Relaxed structures: Pnma IrSi(101) on Cm B4C(010)

3 cells of IrSi(101) on 2 of B4C(010), with [11-1] along [100]; the film is strained by +0.0% and −4.9% in the plane and +2.6% along its normal. The learned potential PET-MAD placed the film on the substrate, for up to three pairs of terminations. DFT then relaxed up to 6 Å on each side of the interface, with the rest of the substrate held and the rest of the film rigid, and the same atoms of each slab alone.

The interface (144 B, 36 C, 36 Ir and 36 Si atoms), relaxed in r2SCAN+rVV10:
252
Lattice="-4.2107 7.6664 0 -5.8719 -7.6664 0 0 0 43.2" pbc="T T F"
B -7.909 -2.794 7.083
B -2.868 -2.794 7.083
B -6.504 -1.964 7.076
B -5.673 5.702 7.076
B -6.505 -3.498 7.61
B -7.902 -1.258 7.62
B -2.861 -1.258 7.62
B -5.674 4.168 7.61
B -6.783 1.477 8.137
B -1.742 1.477 8.137
B -5.41 -2.394 8.396
C -3.813 -2.364 8.416
B -6.355 -0.844 8.371
B -1.313 -0.844 8.371
B -7.187 3.764 8.386
B -2.145 3.764 8.386
B -4.579 5.272 8.396
C -2.983 5.303 8.416
C -5.774 0.559 8.498
C -0.733 0.559 8.498
C -7.809 2.388 8.49
C -2.768 2.388 8.49
B -6.448 -3.657 9.332
B -7.942 -1.081 9.329
B -2.9 -1.081 9.329
B -5.618 4.009 9.332
B -5.831 -6.647 9.746
B -5 1.019 9.746
B -7.953 -2.82 9.835
B -2.912 -2.82 9.835
B -6.437 -1.906 9.819
B -8.55 1.908 9.754
B -3.508 1.908 9.754
B -5.606 5.761 9.819
B -5.835 -4.943 10.304
B -8.56 0.198 10.297
B -3.519 0.198 10.297
B -5.004 2.723 10.304
B -4.301 -4.74 11.189
C -3.617 -3.285 11.196
B -4.697 -2.349 11.24
C -5.771 -1.406 11.189
B -5.045 0.007 11.193
B -0.004 0.007 11.193
B -7.541 1.414 11.195
B -2.5 1.414 11.195
C -5.901 1.499 11.201
C -0.86 1.499 11.201
B -3.47 2.926 11.189
C -2.786 4.381 11.196
B -3.866 5.317 11.24
C -4.94 6.261 11.189
B -5.842 -4.933 12.093
B -8.553 0.189 12.101
B -3.511 0.189 12.101
B -5.011 2.734 12.093
B -5.833 -6.65 12.629
B -7.939 -2.817 12.552
B -2.897 -2.817 12.552
B -6.441 -1.911 12.566
B -5.003 1.016 12.629
B -8.547 1.923 12.615
B -3.506 1.923 12.615
B -5.611 5.756 12.566
B -6.447 -3.645 13.08
B -7.947 -1.1 13.088
B -2.906 -1.1 13.088
B -5.617 4.022 13.08
B -2.936 -3.835 13.989
B -5.445 -2.415 13.989
C -3.792 -2.328 13.989
B -6.409 -0.895 13.989
B -1.368 -0.895 13.989
C -5.735 0.557 13.989
C -0.693 0.557 13.989
B -6.824 1.486 13.989
B -1.782 1.486 13.989
C -7.887 2.435 13.989
C -2.846 2.435 13.989
B -2.106 3.832 13.989
B -4.614 5.252 13.989
C -2.962 5.339 13.989
B -6.447 -3.645 14.897
B -7.947 -1.1 14.889
B -2.906 -1.1 14.889
B -5.617 4.022 14.897
B -5.833 -6.65 15.348
B -5.003 1.016 15.348
B -7.939 -2.817 15.425
B -2.897 -2.817 15.425
B -6.441 -1.911 15.411
B -8.547 1.923 15.362
B -3.506 1.923 15.362
B -5.611 5.756 15.411
B -5.842 -4.933 15.884
B -8.553 0.189 15.876
B -3.511 0.189 15.876
B -5.011 2.734 15.884
B -4.304 -4.728 16.784
C -3.629 -3.277 16.784
B -4.718 -2.347 16.784
C -5.782 -1.398 16.784
B -5.042 -0.002 16.784
B 0 -0.002 16.784
B -7.55 1.418 16.784
B -2.509 1.418 16.784
C -5.897 1.506 16.784
C -0.856 1.506 16.784
B -3.473 2.938 16.784
C -2.799 4.39 16.784
B -3.888 5.319 16.784
C -4.951 6.268 16.784
B -5.842 -4.933 17.685
B -8.553 0.189 17.693
B -3.511 0.189 17.693
B -5.011 2.734 17.685
B -7.939 -2.817 18.144
B -2.897 -2.817 18.144
B -5.833 -6.65 18.221
B -6.441 -1.911 18.158
B -5.003 1.016 18.221
B -8.547 1.923 18.207
B -3.506 1.923 18.207
B -5.611 5.756 18.158
B -6.447 -3.645 18.672
B -7.947 -1.1 18.68
B -2.906 -1.1 18.68
B -5.617 4.022 18.672
B -1.794 1.471 19.549
B -2.947 -3.817 19.584
B -5.441 -2.416 19.598
C -3.794 -2.319 19.6
B -6.418 -0.901 19.58
B -1.364 -0.907 19.6
C -5.738 0.545 19.565
C -0.697 0.553 19.559
B -6.824 1.485 19.562
C -7.884 2.441 19.574
C -2.848 2.43 19.572
B -2.102 3.826 19.574
B -4.612 5.253 19.598
C -2.961 5.338 19.587
B -6.461 -3.64 20.476
B -7.939 -1.106 20.476
B -2.876 -1.101 20.521
B -5.643 4.037 20.466
B -5.856 -6.646 20.902
B -5.015 0.99 20.917
B -8.551 1.938 20.94
B -3.523 1.915 20.925
B -7.961 -2.821 21.023
B -2.923 -2.803 21.047
B -6.431 -1.934 21.037
B -5.572 5.73 21.071
B -8.545 0.175 21.442
B -5.045 2.749 21.387
B -5.851 -4.898 21.451
B -3.511 0.18 21.509
C -5.62 -1.52 22.294
B -7.557 1.377 22.288
C -5.948 1.459 22.264
B -2.546 1.473 22.349
C -0.882 1.524 22.264
B -3.529 2.986 22.303
C -2.936 4.405 22.262
B -4.208 7.609 22.302
B -4.265 -4.713 22.402
C -3.567 -3.241 22.429
B -5.037 -0.098 22.364
C -4.841 6.182 22.427
B -4.797 -2.469 23.098
B -5.112 2.698 23.109
B -3.589 5.462 23.076
B -5.871 -5.033 23.191
B -8.535 0.156 23.294
B -3.586 0.305 23.38
B -5.895 -6.659 23.681
B -5.25 1.024 23.714
B -3.696 2.023 23.732
B -8.53 1.805 23.759
Si -2.556 -2.838 24.013
Si -0.792 -0.838 24.256
Si -7.043 -3.104 24.871
Ir -8.716 -1.553 24.964
Ir -5.269 3.249 25.118
Ir -4.742 -2.847 25.247
Ir -2.86 -0.75 25.231
Ir -6.332 -5.263 25.261
Ir -6.95 0.727 25.304
Si -7.609 2.953 25.278
Si -2.645 1.661 25.358
Si -5.159 -0.585 25.503
Si -4.326 5.031 26.746
Ir -0.454 -0.242 26.853
Ir -2.466 3.6 26.918
Ir -2.414 -2.951 27.043
Ir -6.579 -1.79 27.02
Ir -4.358 1.106 27.013
Ir -4.363 -5.621 27.188
Si -8.246 -0.228 27.27
Si -6.269 2.42 27.408
Si -2.719 -0.524 27.735
Si -6.68 -5.627 27.766
Si -4.724 -3.094 27.93
Si -5.25 -0.52 28.712
Si -7.115 -3.225 28.846
Si -3.129 2.077 28.801
Si -3.999 6.623 29.146
Si -5.849 4.2 29.247
Si -7.731 1.453 29.39
Ir -3.411 -1.908 29.515
Ir -7.558 -0.928 29.534
Ir -1.48 0.528 29.518
Ir -3.524 4.336 29.549
Ir -5.433 -4.7 29.581
Ir -5.405 1.87 29.566
Ir -9.13 0.616 31.236
Ir -7.173 3.172 31.236
Ir -5.216 5.727 31.236
Ir -7.058 -3.2 31.302
Ir -5.101 -0.644 31.302
Ir -3.144 1.911 31.302
Si -6.703 -5.526 31.541
Si -4.745 -2.97 31.541
Si -2.788 -0.415 31.541
Si -7.41 -0.828 32.041
Si -5.453 1.727 32.041
Si -3.496 4.283 32.041
Si -7.849 1.672 33.007
Si -5.892 4.228 33.007
Si -3.935 6.783 33.007
Si -6.309 -3.847 33.615
Si -4.352 -1.292 33.615
Si -2.395 1.264 33.615
Ir -5.907 -6.234 33.745
Ir -3.95 -3.678 33.745
Ir -1.993 -1.123 33.745
Ir -8.108 -2.308 33.802
Ir -6.151 0.248 33.802
Ir -4.194 2.803 33.802
Ir -5.699 -2.225 35.369
Ir -3.741 0.33 35.369
Ir -1.784 2.886 35.369
Ir -7.852 1.663 35.525
Ir -5.894 4.218 35.525
Ir -3.937 6.774 35.525
Si -7.435 -0.729 35.763
Si -5.477 1.827 35.763
Si -3.52 4.382 35.763
Si -5.991 -6.232 36.163
Si -4.034 -3.677 36.163
Si -2.076 -1.121 36.163

The strained slab of Pnma IrSi(101) alone (36 Ir and 36 Si atoms), relaxed in r2SCAN+rVV10:
72
Lattice="-4.2107 7.6664 0 -5.8719 -7.6664 0 0 0 25.6" pbc="T T F"
Si -4.17 -5.324 7.004
Si -0.489 -0.009 7.03
Si -6.466 4.621 7.077
Si -7.055 -2.957 7.345
Si -5.078 -0.651 7.321
Ir -4.633 -3.02 7.621
Si -2.93 1.752 7.608
Ir -6.485 -5.281 7.66
Ir -2.74 -0.739 7.721
Ir -8.767 -1.43 7.791
Ir -6.797 0.844 7.795
Ir -4.782 3.228 7.947
Ir -2.382 3.773 9.343
Ir -6.331 -1.584 9.39
Ir -0.416 0.014 9.418
Ir -4.458 0.723 9.405
Ir -4.311 -5.329 9.498
Ir -2.448 -2.995 9.499
Si -4.319 5.173 9.483
Si -8.124 -0.033 9.599
Si -6.152 2.344 9.627
Si -6.665 -5.422 10.158
Si -4.689 -3.02 10.172
Si -2.632 -0.577 10.186
Si -3.233 2.123 11.043
Si -7.073 -3.01 11.213
Si -5.08 -0.592 11.246
Si -3.912 6.841 11.639
Si -7.817 1.666 11.703
Si -5.776 4.107 11.681
Ir -7.42 -0.677 11.906
Ir -1.475 0.712 11.926
Ir -5.491 1.724 11.923
Ir -3.497 4.541 11.88
Ir -5.372 -4.466 11.984
Ir -3.398 -2.031 11.999
Ir -9.11 0.703 13.629
Ir -7.152 3.258 13.629
Ir -5.195 5.814 13.629
Ir -7.037 -3.113 13.694
Ir -5.08 -0.558 13.694
Ir -3.123 1.998 13.694
Si -6.682 -5.439 13.934
Si -4.724 -2.884 13.934
Si -2.767 -0.329 13.934
Si -7.389 -0.742 14.434
Si -5.432 1.814 14.434
Si -3.475 4.369 14.434
Si -7.829 1.759 15.4
Si -5.871 4.314 15.4
Si -3.914 6.87 15.4
Si -6.288 -3.761 16.008
Si -4.331 -1.205 16.008
Si -2.374 1.35 16.008
Ir -5.886 -6.147 16.137
Ir -3.929 -3.592 16.137
Ir -1.972 -1.036 16.137
Ir -8.088 -2.221 16.194
Ir -6.13 0.334 16.194
Ir -4.173 2.89 16.194
Ir -5.678 -2.139 17.761
Ir -3.72 0.417 17.761
Ir -1.763 2.972 17.761
Ir -7.831 1.749 17.918
Ir -5.873 4.305 17.918
Ir -3.916 6.86 17.918
Si -7.414 -0.642 18.155
Si -5.457 1.913 18.155
Si -3.499 4.469 18.155
Si -5.97 -6.146 18.556
Si -4.013 -3.59 18.556
Si -2.055 -1.035 18.556

The interface (144 B, 36 C, 36 Ir and 36 Si atoms), relaxed in r2SCAN+rVV10:
252
Lattice="-4.2107 7.6664 0 -5.8719 -7.6664 0 0 0 43.2" pbc="T T F"
B -8.148 0.156 6.849
B -3.107 0.155 6.849
B -8.437 1.666 7.097
B -3.396 1.666 7.097
B -9.61 0.518 7.478
B -4.569 0.518 7.478
B -7.966 -1.323 7.59
B -2.925 -1.323 7.59
B -7.037 1.213 7.942
B -1.996 1.214 7.942
C -7.85 2.494 8.242
C -2.809 2.494 8.242
C -5.767 0.466 8.334
C -0.726 0.466 8.334
B -2.971 -3.769 8.398
C -3.822 -2.376 8.395
B -6.437 -1.01 8.387
B -1.396 -1.01 8.387
B -2.14 3.897 8.398
C -2.992 5.29 8.395
B -5.477 -2.452 8.507
B -4.647 5.214 8.507
B -6.482 -3.641 9.271
B -7.948 -1.131 9.343
B -2.907 -1.131 9.343
B -5.651 4.025 9.271
B -5.859 -6.654 9.692
B -5.028 1.012 9.692
B -8.519 1.953 9.682
B -3.478 1.953 9.682
B -7.951 -2.816 9.85
B -2.909 -2.816 9.85
B -6.482 -1.926 9.859
B -5.651 5.741 9.859
B -5.857 -4.936 10.213
B -8.549 0.205 10.229
B -3.508 0.205 10.229
B -5.026 2.73 10.213
B -5.878 -7.653 11.138
B -4.303 -4.74 11.135
B -5.047 0.014 11.138
B -7.539 1.423 11.118
B -2.498 1.423 11.118
C -5.902 1.493 11.118
C -0.86 1.493 11.118
B -3.472 2.927 11.135
C -3.639 -3.299 11.177
B -4.714 -2.356 11.179
C -5.764 -1.384 11.167
C -2.809 4.367 11.177
B -3.884 5.31 11.179
C -4.933 6.282 11.167
B -5.842 -4.933 12.037
B -8.553 0.189 12.045
B -3.511 0.189 12.045
B -5.011 2.734 12.037
B -7.939 -2.817 12.496
B -2.897 -2.817 12.496
B -6.441 -1.911 12.51
B -5.611 5.756 12.51
B -5.833 -6.65 12.573
B -5.003 1.016 12.573
B -8.547 1.923 12.559
B -3.506 1.923 12.559
B -6.447 -3.645 13.024
B -7.947 -1.1 13.032
B -2.906 -1.1 13.032
B -5.617 4.022 13.024
B -2.936 -3.835 13.932
B -5.445 -2.415 13.932
C -3.792 -2.328 13.932
B -6.409 -0.895 13.932
B -1.368 -0.895 13.932
C -5.735 0.557 13.932
C -0.693 0.557 13.932
B -6.824 1.486 13.932
B -1.782 1.486 13.932
C -7.887 2.435 13.932
C -2.846 2.435 13.932
B -2.106 3.832 13.932
B -4.614 5.252 13.932
C -2.962 5.339 13.932
B -6.447 -3.645 14.841
B -7.947 -1.1 14.833
B -2.906 -1.1 14.833
B -5.617 4.022 14.841
B -5.833 -6.65 15.292
B -5.003 1.016 15.292
B -8.547 1.923 15.306
B -3.506 1.923 15.306
B -7.939 -2.817 15.369
B -2.897 -2.817 15.369
B -6.441 -1.911 15.355
B -5.611 5.756 15.355
B -5.842 -4.933 15.828
B -8.553 0.189 15.819
B -3.511 0.189 15.819
B -5.011 2.734 15.828
B -4.304 -4.728 16.728
C -3.629 -3.277 16.728
B -4.718 -2.347 16.728
C -5.782 -1.398 16.728
B -5.042 -0.002 16.728
B 0 -0.002 16.728
B -7.55 1.418 16.728
B -2.509 1.418 16.728
C -5.897 1.506 16.728
C -0.856 1.506 16.728
B -3.473 2.938 16.728
C -2.799 4.39 16.728
B -3.888 5.319 16.728
C -4.951 6.268 16.728
B -5.842 -4.933 17.628
B -8.553 0.189 17.637
B -3.511 0.189 17.637
B -5.011 2.734 17.628
B -7.939 -2.817 18.088
B -2.897 -2.817 18.088
B -6.441 -1.911 18.102
B -5.611 5.756 18.102
B -5.833 -6.65 18.165
B -5.003 1.016 18.165
B -8.547 1.923 18.151
B -3.506 1.923 18.151
B -6.447 -3.645 18.615
B -7.947 -1.1 18.624
B -2.906 -1.1 18.624
B -5.617 4.022 18.615
B -2.928 -3.815 19.534
B -5.447 -2.412 19.544
C -3.792 -2.326 19.547
B -6.419 -0.909 19.526
B -1.37 -0.903 19.542
C -5.738 0.54 19.492
C -0.721 0.551 19.478
B -6.836 1.467 19.491
B -1.801 1.489 19.489
C -2.858 2.448 19.517
C -7.859 2.456 19.483
B -2.113 3.845 19.529
C -2.967 5.341 19.53
B -4.609 5.257 19.55
B -6.465 -3.624 20.436
B -7.964 -1.108 20.428
B -2.899 -1.111 20.463
B -5.615 4.04 20.468
B -5.821 -6.658 20.782
B -5.014 1.006 20.819
B -8.581 1.931 20.787
B -3.517 1.913 20.869
B -7.984 -2.82 20.982
B -2.919 -2.818 21.004
B -6.445 -1.905 20.97
B -5.564 5.772 21.022
B -5.839 -4.939 21.318
B -8.592 0.202 21.346
B -3.558 0.183 21.392
B -5.061 2.705 21.423
B -7.6 1.401 22.124
B -2.409 1.47 22.15
B -4.324 -4.766 22.215
B -5.229 0.039 22.242
C -5.991 1.451 22.19
C -0.822 1.491 22.184
B -5.892 -7.612 22.261
C -3.698 -3.307 22.334
B -3.493 2.88 22.325
C -2.841 4.36 22.319
C -5.827 -1.37 22.351
C -4.89 6.276 22.458
B -4.6 -2.166 22.809
B -3.84 5.267 23.006
B -5.774 -5.093 23.076
B -5.097 2.417 23.17
B -2.796 -3.05 23.583
B -7.961 -2.962 23.715
B -6.535 -1.923 23.652
B -5.552 5.618 23.77
B -6.395 -3.713 23.927
Si -3.359 1.3 23.955
B -5.635 3.762 24.067
Ir -3.219 -1.047 24.423
Si -5.113 -2.26 25.108
Si -2.09 3.174 25.114
Ir -3.974 4.821 25.135
Si -9.291 0.612 25.245
Ir -7.67 -1.04 25.353
Si -7.273 3.398 25.444
Ir -5.082 2.153 25.46
Ir -5.419 -4.707 25.553
Ir -1.548 0.884 25.71
Si -1.642 -1.587 26.029
Si -6.075 0.225 26.392
Ir -3.893 0.091 27.227
Ir -7.894 1.566 27.241
Ir -5.721 -2.264 27.343
Ir -5.997 4.079 27.324
Ir -3.979 6.986 27.281
Ir -1.825 3.208 27.394
Si -8.096 -2.181 27.507
Si -4.06 2.546 27.584
Si -5.373 -4.575 28.018
Si -1.597 0.699 28.135
Si -3.449 -2.109 28.155
Si -5.171 5.646 29.049
Si -9.197 0.714 29.101
Si -7.252 3.061 29.088
Si -4.643 0.831 29.419
Si -6.441 -1.468 29.512
Si -2.683 3.732 29.621
Ir -6.661 -5.476 29.843
Ir -8.772 -1.55 29.825
Ir -2.764 -0.541 29.8
Ir -4.955 3.155 29.787
Ir -4.778 -3.147 29.859
Ir -6.934 0.818 29.885
Ir -7.163 -3.143 31.524
Ir -5.206 -0.588 31.524
Ir -3.249 1.968 31.524
Ir -9.236 0.673 31.589
Ir -7.278 3.228 31.589
Ir -5.321 5.784 31.589
Si -5.381 -4.668 31.829
Si -3.423 -2.112 31.829
Si -1.466 0.444 31.829
Si -8.884 -1.699 32.328
Si -6.926 0.856 32.328
Si -4.969 3.412 32.328
Si -6.487 -1.644 33.294
Si -4.53 0.912 33.294
Si -2.573 3.467 33.294
Si -5.774 -6.346 33.903
Si -3.817 -3.791 33.903
Si -1.859 -1.235 33.903
Ir -6.176 -3.96 34.032
Ir -4.219 -1.404 34.032
Ir -2.261 1.151 34.032
Ir -8.185 -0.219 34.089
Ir -6.228 2.336 34.089
Ir -4.271 4.892 34.089
Ir -4.428 -5.413 35.656
Ir -2.47 -2.857 35.656
Ir -0.513 -0.302 35.656
Ir -6.485 -1.634 35.812
Ir -4.528 0.921 35.812
Ir -2.57 3.477 35.812
Si -8.859 -1.798 36.05
Si -6.902 0.757 36.05
Si -4.945 3.313 36.05
Si -6.092 -3.961 36.45
Si -4.135 -1.406 36.45
Si -2.178 1.15 36.45
